Relaxed structures: P63/mmc La(0001) on P63/mcm Zr5Al3C(10-11)

12 cells of La(0001) on 2 of Zr5Al3C(10-11), with [5-4-10] along [11-2-3]; the film is strained by +3.0% and +0.5% in the plane and −1.8% along its normal. The learned potential PET-MAD placed the film on the substrate, for up to three pairs of terminations. DFT then relaxed up to 6 Å on each side of the interface, with the rest of the substrate held and the rest of the film rigid, and the same atoms of each slab alone.

The interface (Al36C12La48Zr60), relaxed in r2SCAN+rVV10:
156
Lattice="-4.1485 9.1202 0 -12.4454 -9.1202 0 0 0 35.84" pbc="T T F"
Zr -9.16 -5.807 6.519
C -12.692 1.323 6.524
C -4.395 1.323 6.524
Zr -5.011 3.314 6.519
Zr -11.727 -0.628 6.665
Zr -3.43 -0.628 6.665
Zr -8.139 -2.254 7.09
Zr -3.991 6.866 7.09
Al -6.604 -4.73 7.27
Al -2.456 4.391 7.27
Al -9.119 0.38 7.564
Al -0.822 0.38 7.564
Al -10.774 -3.459 7.737
Zr -14.4 0.446 7.668
Zr -6.104 0.446 7.668
Al -6.626 5.661 7.737
Zr -12.33 -5.837 7.762
Zr -8.182 3.283 7.762
Zr -11.518 1.721 8.563
Zr -3.221 1.721 8.563
C -12.501 -0.4 8.675
C -4.204 -0.4 8.675
Zr -13.41 -2.559 8.758
Zr -5.113 -2.558 8.758
Al -10.021 -6.398 9.332
Zr -8.417 -4.024 9.299
Al -5.872 2.722 9.332
Zr -4.269 5.097 9.299
Al -15.855 -1.273 9.675
Zr -10.604 -1.301 9.709
Al -7.559 -1.273 9.675
Zr -2.307 -1.301 9.709
Al -14.134 -5.236 9.992
Al -9.986 3.885 9.992
Zr -12.508 -7.614 10.104
Zr -8.359 1.506 10.104
C -12.456 -2.172 10.823
C -4.159 -2.172 10.823
Zr -13.399 -0.045 10.756
Zr -5.102 -0.046 10.756
Zr -11.529 -4.303 10.901
Zr -7.38 4.818 10.901
Al -10.79 0.927 11.518
Al -2.493 0.927 11.518
Zr -8.297 -5.818 11.552
Zr -4.148 3.302 11.552
Zr -14.302 -3.067 11.921
Al -9.121 -3.067 11.921
Zr -6.005 -3.067 11.921
Al -4.973 6.054 11.921
Zr -8.297 -0.315 12.289
Zr -4.149 8.805 12.289
Al -10.783 -7.064 12.36
Al -6.635 2.056 12.36
Zr -11.517 -1.8 12.911
Zr -3.22 -1.8 12.911
C -12.445 -3.931 13.027
C -8.297 5.189 13.027
Zr -13.374 -6.063 13.143
Zr -9.225 3.057 13.143
Zr -12.477 1.536 13.744
Zr -4.183 1.557 13.733
Al -14.138 -0.859 13.767
Al -5.832 -0.848 13.777
Zr -10.584 -4.786 14.103
Zr -6.44 4.334 14.121
Al -7.488 -4.841 14.199
Al -3.343 4.297 14.186
Zr -8.419 -2.079 14.485
Al -9.928 0.403 14.529
Al -1.656 0.39 14.515
Zr -4.3 7.041 14.49
Zr -13.372 -3.572 15.141
Zr -11.471 -7.785 15.235
Zr -5.065 -3.547 15.165
C -12.442 -5.702 15.258
Zr -7.321 1.356 15.263
C -8.291 3.44 15.297
Al -10.798 -2.61 16.046
Zr -12.311 -0.173 15.975
Zr -4.019 -0.199 15.998
Al -6.604 6.455 16.135
Al -9.015 -6.473 16.301
Al -4.91 2.679 16.273
Zr -1.837 2.54 16.382
Zr -10.117 2.577 16.391
Al -14.879 -1.347 16.482
Al -6.615 -1.313 16.566
Zr -8.13 -3.727 16.808
Zr -3.937 5.353 16.832
Zr -11.465 -5.331 17.262
Zr -7.353 3.834 17.345
Zr -9.277 -0.353 17.386
Zr -0.89 -0.434 17.381
C -12.404 -7.522 17.471
C -8.217 1.63 17.539
Zr -4.409 -2.072 18.236
Zr -12.714 -1.877 18.243
Zr -14.602 0.894 18.21
Al -14.005 -4.421 18.252
Zr -6.227 0.927 18.252
Al -11.684 1 18.546
Al -10.088 4.617 18.508
Al -10.107 -2.925 18.636
Al -3.261 0.626 18.579
Al -5.843 5.995 18.82
Zr -8.721 -5.489 18.999
Zr -4.122 3.353 18.976
La -13.308 -7.032 19.877
La -8.94 1.972 19.956
La -7.499 -2.067 20.145
La -15.307 -2.38 20.214
La -11.578 -4.373 20.931
La -1.586 -0.942 21.028
La -11.258 -0.917 21.055
La -6.001 3.791 21.085
La -8.464 5.953 21.083
La -14.252 1.14 21.218
La -5.031 0.522 21.264
La -11.493 3.184 21.422
La -2.754 4.395 23.207
La -8.679 -3.615 23.599
La -8.794 0.138 23.636
La -11.685 -6.083 23.805
La -12.259 -2.387 23.783
La -15.468 -0.776 23.827
La -2.356 0.852 23.818
La -6.1 6.059 23.838
La -5.476 -1.482 23.893
La -9.123 3.863 23.921
La -12.27 1.442 24.022
La -5.939 2.23 24.012
La -10.669 -4.301 26.807
La -14.126 -2.781 26.807
La -7.557 -2.021 26.807
La -11.014 -0.501 26.807
La -4.446 0.259 26.807
La -14.472 1.019 26.807
La -7.903 1.779 26.807
La -1.335 2.539 26.807
La -11.36 3.299 26.807
La -4.792 4.059 26.807
La -8.249 5.579 26.807
La -5.138 7.859 26.807
La -12.511 -8.353 29.538
La -9.4 -6.073 29.538
La -12.857 -4.553 29.538
La -6.289 -3.793 29.538
La -9.746 -2.273 29.538
La -3.177 -1.513 29.538
La -13.203 -0.753 29.538
La -6.635 0.007 29.538
La -10.091 1.527 29.538
La -3.523 2.287 29.538
La -6.98 3.807 29.538
La -3.869 6.087 29.538

The strained slab of P63/mmc La(0001) alone (La48), relaxed in r2SCAN+rVV10:
48
Lattice="-4.1485 9.1202 0 -12.4454 -9.1202 0 0 0 21.6" pbc="T T F"
La -10.353 -4.67 6.505
La -13.801 -3.156 6.497
La -7.238 -2.405 6.495
La -10.718 -0.877 6.487
La -4.127 -0.116 6.496
La -14.143 0.633 6.48
La -7.579 1.409 6.502
La -1.026 2.153 6.491
La -11.053 2.922 6.502
La -4.486 3.678 6.494
La -7.932 5.198 6.481
La -4.832 7.49 6.507
La -11.356 -6.675 9.303
La -8.243 -4.388 9.315
La -11.704 -2.868 9.323
La -5.134 -2.116 9.302
La -15.157 -1.353 9.31
La -8.586 -0.594 9.296
La -2.019 0.171 9.316
La -12.048 0.928 9.308
La -5.481 1.692 9.322
La -8.934 3.207 9.311
La -2.364 3.965 9.294
La -5.825 5.489 9.31
La -10.317 -4.768 12.355
La -13.774 -3.248 12.355
La -7.206 -2.488 12.355
La -10.663 -0.968 12.355
La -4.095 -0.208 12.355
La -14.12 0.552 12.355
La -7.552 1.312 12.355
La -0.983 2.072 12.355
La -11.009 2.833 12.355
La -4.44 3.592 12.355
La -7.897 5.112 12.355
La -4.786 7.393 12.355
La -12.16 -8.819 15.087
La -9.049 -6.539 15.087
La -12.506 -5.019 15.087
La -5.937 -4.259 15.087
La -9.394 -2.739 15.087
La -2.826 -1.979 15.087
La -12.851 -1.219 15.087
La -6.283 -0.459 15.087
La -9.74 1.061 15.087
La -3.172 1.821 15.087
La -6.629 3.341 15.087
La -3.517 5.621 15.087

The interface (Al36C12La48Zr60), relaxed in r2SCAN+rVV10:
156
Lattice="-4.1485 9.1202 0 -12.4454 -9.1202 0 0 0 36" pbc="T T F"
Zr -12.544 -5.947 6.64
Al -9.001 0.31 6.558
Al -0.704 0.31 6.558
Zr -14.334 0.424 6.622
Zr -6.037 0.424 6.622
Zr -8.395 3.174 6.64
Al -10.805 -3.731 6.905
Al -6.657 5.389 6.905
C -12.49 -0.3 7.408
C -4.193 -0.3 7.408
Zr -11.431 1.636 7.56
Zr -3.134 1.635 7.56
Zr -13.29 -2.479 7.665
Zr -4.993 -2.479 7.665
Al -9.974 -6.218 7.975
Zr -8.183 -3.939 7.95
Al -5.825 2.902 7.975
Zr -4.035 5.181 7.95
Al -15.806 -1.223 8.464
Al -7.509 -1.223 8.464
Zr -10.613 -1.297 8.558
Zr -2.316 -1.297 8.558
Al -14.133 -5.224 8.86
Al -9.985 3.896 8.86
Zr -12.4 -7.569 8.961
Zr -8.252 1.551 8.961
Zr -13.4 0.007 9.646
Zr -5.103 0.007 9.646
C -12.463 -2.128 9.667
C -4.166 -2.128 9.667
Zr -11.533 -4.305 9.791
Zr -7.385 4.816 9.791
Zr -8.302 -5.783 10.321
Zr -4.153 3.337 10.321
Al -10.762 0.95 10.364
Al -2.465 0.95 10.364
Al -9.086 -3.027 10.62
Al -4.938 6.093 10.62
Zr -14.321 -3.051 10.748
Zr -6.024 -3.051 10.748
Zr -8.284 -0.3 11.138
Zr -4.135 8.82 11.138
Al -10.762 -7.04 11.226
Al -6.613 2.08 11.226
Zr -11.517 -1.8 11.742
Zr -3.22 -1.8 11.742
C -12.445 -3.931 11.858
C -8.297 5.189 11.858
Zr -13.374 -6.063 11.975
Zr -9.225 3.057 11.975
Al -14.107 -0.798 12.525
Al -5.811 -0.798 12.525
Zr -12.445 1.572 12.596
Zr -4.148 1.572 12.596
Zr -10.589 -4.796 12.965
Al -7.473 -4.796 12.965
Zr -6.44 4.324 12.965
Al -3.324 4.324 12.965
Zr -8.297 -2.044 13.334
Zr -4.149 7.076 13.334
Al -9.959 0.326 13.404
Al -1.662 0.326 13.404
Zr -13.377 -3.525 13.931
Zr -5.084 -3.541 13.923
C -12.425 -5.658 14.067
Zr -7.336 1.312 14.144
C -8.294 3.44 14.064
Zr -11.485 -7.801 14.158
Al -10.81 -2.515 14.72
Al -6.666 6.573 14.745
Zr -4.134 -0.174 14.782
Zr -12.438 -0.173 14.857
Zr -1.841 2.61 15.131
Al -9.079 -6.525 15.183
Zr -10.153 2.542 15.184
Al -4.874 2.61 15.269
Zr -8.425 -3.776 15.631
Al -14.899 -1.454 15.635
Al -6.593 -1.481 15.564
Zr -4.233 5.343 15.581
Zr -11.486 -5.229 16.14
Zr -7.354 3.862 16.099
C -12.409 -7.413 16.237
C -8.254 1.659 16.254
Zr -9.156 -0.5 16.425
Zr -0.945 -0.404 16.374
Al -5.8 -4.205 16.77
Al -14.131 -4.134 16.776
Zr -4.136 -1.865 17.077
Zr -12.291 -1.954 17.201
Zr -6.342 0.884 17.17
Zr -14.73 0.883 17.306
Al -3.354 1.006 17.298
Al -11.516 0.804 17.36
Zr -8.047 -5.665 17.749
Al -5.887 5.873 17.921
Zr -3.908 3.692 18.025
Zr -13.304 -6.906 18.192
Al -9.907 -3.387 18.201
Zr -9.07 2.049 18.273
Zr -7.168 -2.123 18.355
Zr -3.236 7.093 18.423
C -7.974 -0.045 18.599
C -0.007 0.007 18.56
Al -6.567 3.346 18.936
Al -10.617 -5.876 18.983
Zr -12.809 -3.823 19.196
Zr -8.635 5.271 19.205
La -2.237 -0.628 19.803
La -9.703 -0.951 20.192
La -12.694 0.454 20.208
La -6.197 0.61 20.369
La -7.815 -4.885 20.606
La -11.799 -8.151 20.838
La -2.85 3.113 20.976
La -5.642 5.419 21.103
La -14.647 -2.592 21.462
La -8.631 3.143 21.597
La -11.294 -4.283 21.673
La -5.605 -2.525 21.787
La -3.383 0.964 23.725
La -13.535 2.165 23.742
La -10.095 0.565 23.861
La -9.319 -3.154 24.044
La -12.951 -1.572 23.978
La -6.596 2.77 24.042
La -7.292 6.559 23.985
La -4.164 8.618 24.033
La -12.881 -5.688 24.087
La -6.699 -0.639 24.142
La -3.635 4.96 24.116
La -10.453 4.313 24.163
La -11.395 -7.394 27
La -8.283 -5.114 27
La -11.74 -3.594 27
La -5.172 -2.834 27
La -15.197 -2.074 27
La -8.629 -1.313 27
La -2.061 -0.553 27
La -12.086 0.207 27
La -5.518 0.967 27
La -8.975 2.486 27
La -2.406 3.247 27
La -5.863 4.767 27
La -10.472 -5.365 29.732
La -13.929 -3.845 29.732
La -7.36 -3.085 29.732
La -10.817 -1.565 29.732
La -4.249 -0.805 29.732
La -14.274 -0.045 29.732
La -7.706 0.715 29.732
La -1.138 1.475 29.732
La -11.163 2.235 29.732
La -4.595 2.995 29.732
La -8.052 4.515 29.732
La -4.94 6.795 29.732
